Relaxed crystal structures

Y2Sc2Tl2O (I4/mmm), relaxed in r2SCAN:
{"group": "I4/mmm", "cell": {"a": 4.418, "c": 15.954}, "sites": [["Y", "4e", 0, 0, 0.166], ["Sc", "4c", 0, 0.5, 0], ["Tl", "4e", 0, 0, 0.3658], ["O", "2a", 0, 0, 0]]}

YCu2ScTe4 (P2/m), relaxed in r2SCAN:
{"group": "P2/m", "cell": {"a": 6.877, "b": 4.27, "c": 7.454, "beta": 92.64}, "sites": [["Y", "1a", 0, 0, 0], ["Cu", "2m", 0.3782, 0, 0.3531], ["Sc", "1f", 0, 0.5, 0.5], ["Te", "2m", 0.244, 0, 0.6717], ["Te", "2n", 0.2582, 0.5, 0.1841]]}

Y2Sc2Hg2O (I4/mmm), relaxed in r2SCAN:
{"group": "I4/mmm", "cell": {"a": 4.502, "c": 14.644}, "sites": [["Y", "4e", 0, 0, 0.1741], ["Sc", "4c", 0, 0.5, 0], ["Hg", "4e", 0, 0, 0.3746], ["O", "2a", 0, 0, 0]]}
